Relaxed structures from a DFT study of a vacancy of Ge in GeO2 (P3121)

They can include metastable forms, forms that only their symmetry keeps from distorting, and reference structures, such as a clean host or a free molecule. Many lattices were held, and may come from another functional. Learned potentials proposed many of the starting structures, and made any amorphous part.

A supercell with the defect (41 Ge and 84 O atoms, charge -4), relaxed in r2SCAN:
125
Lattice="-2.4936 4.3191 -11.3491 12.4682 -4.3191 0 -9.9746 -8.6383 0" pbc="T T T"
Ge 1.367 -6.266 -11.334
Ge -6.155 -2.094 -11.325
Ge -1.236 -1.711 -11.279
Ge -3.447 -6.451 -11.233
O 7.661 0.652 -11.027
O -4.209 -4.803 -10.912
O -6.887 -0.567 -10.924
O 3.498 -0.391 -10.918
O 0.822 -4.681 -10.806
O -2.044 -0.257 -10.732
O -8.85 -4.687 -10.518
O 1.151 1.163 -10.203
O 3.805 -2.992 -10.066
O 1.223 -7.361 -9.984
O -1.25 -2.892 -9.969
O -6.22 -3.098 -9.908
Ge 2.307 -0.008 -9.671
O -4.041 -7 -9.558
Ge -5.178 -4.47 -9.515
Ge 4.729 -4.359 -9.489
Ge -0.229 -4.219 -9.473
Ge -10.157 -4.32 -9.436
Ge 7.077 0.278 -9.421
O -4.32 1.329 -9.433
Ge -3.067 0.138 -9.316
O 1.34 -1.381 -9.135
O 6.273 -1.225 -9.074
O -1.27 -5.538 -8.974
O -1.271 3.027 -8.959
O -6.356 -5.592 -8.868
O 3.575 -5.538 -8.887
O -3.867 -1.386 -8.907
O 5.831 -4 -8.191
O 3.163 0.376 -8.177
O -1.706 -8.165 -8.107
O -4.179 -4.061 -8.101
O 0.741 -3.847 -8.055
O -1.823 0.436 -8.07
Ge 6.841 -2.546 -8.025
O -9.465 -3.786 -7.896
Ge -6.123 -6.763 -7.604
Ge -1.146 -6.596 -7.563
Ge -3.644 -2.484 -7.578
Ge 1.464 -2.299 -7.648
Ge -1.18 1.979 -7.564
Ge 3.658 -6.554 -7.446
O 3.101 -2.617 -7.159
O -1.949 -2.569 -7.144
O 0.487 1.75 -7.062
O -7.129 -2.524 -7.028
O -4.546 -7.147 -6.947
O 0.47 -6.679 -6.93
O 8.151 -2.843 -6.87
O 5.793 -1.82 -6.545
O 0.558 -1.535 -6.342
O 0.538 -10.235 -6.169
O -6.958 -6.089 -6.203
O -2.088 -5.964 -6.224
O -4.501 -1.911 -6.153
O 2.874 -5.797 -6.068
Ge 4.192 -1.947 -5.935
Ge -1.087 -1.834 -5.803
Ge -8.607 -6.285 -5.67
Ge -3.691 -6.336 -5.659
Ge 6.289 -6.298 -5.664
Ge 8.89 -1.947 -5.585
Ge 1.206 -5.979 -5.467
O 3.493 -0.41 -5.337
O -1.741 -0.287 -5.262
O -1.759 -9.029 -5.151
O -4.387 -4.794 -5.226
O 3.37 -9.026 -5.081
O 5.817 -4.731 -5.103
O 0.522 -4.532 -4.835
O 3.91 -2.92 -4.485
O -8.68 -7.483 -4.388
O -1.396 -2.828 -4.421
O 1.19 -7.287 -4.275
O -6.419 -3.099 -4.328
O -3.762 -7.337 -4.219
O 8.807 -2.938 -4.14
Ge 2.414 -0.133 -3.974
Ge 2.274 -8.558 -3.782
Ge -5.362 -4.391 -3.825
Ge 9.807 -4.333 -3.772
Ge -2.717 -8.658 -3.724
Ge 4.815 -4.207 -3.74
O 1.421 -1.48 -3.457
O 1.34 -9.971 -3.379
O -6.354 -5.733 -3.291
O 3.715 -5.498 -3.262
Ge -0.611 -3.981 -3.345
O -3.667 -1.357 -3.29
O -1.389 -5.576 -3.217
O 6.271 -1.342 -3.186
O -6.672 -8.357 -2.498
O -4.35 -4.005 -2.475
O -1.651 -8.232 -2.409
O 3.191 -8.086 -2.354
O 5.948 -3.952 -2.436
O 10.862 -3.909 -2.443
O 0.783 -3.868 -2.249
Ge -3.35 -2.601 -2.053
Ge 1.8 -2.472 -2.029
Ge 1.339 -10.94 -1.898
Ge -6.117 -6.804 -1.917
Ge -1.149 -6.652 -1.863
O -1.717 -3.151 -1.919
Ge 3.804 -6.522 -1.84
O 3.508 -2.876 -1.788
Ge 6.38 -2.388 -1.742
O 3.006 -11.164 -1.387
O -4.464 -7.066 -1.404
O 5.467 -6.851 -1.38
O 0.514 -6.758 -1.344
O 8 -2.729 -1.212
O 0.429 -9.985 -0.761
O 8.239 -6.27 -0.638
O -4.544 -10.313 -0.465
O -6.943 -6.132 -0.521
O 2.925 -5.809 -0.486
O 1.816 -1.633 -0.484
O -2.014 -6.101 -0.445
Ge 3.649 -1.917 -0.155
Ge 6.566 -6.285 -0.124
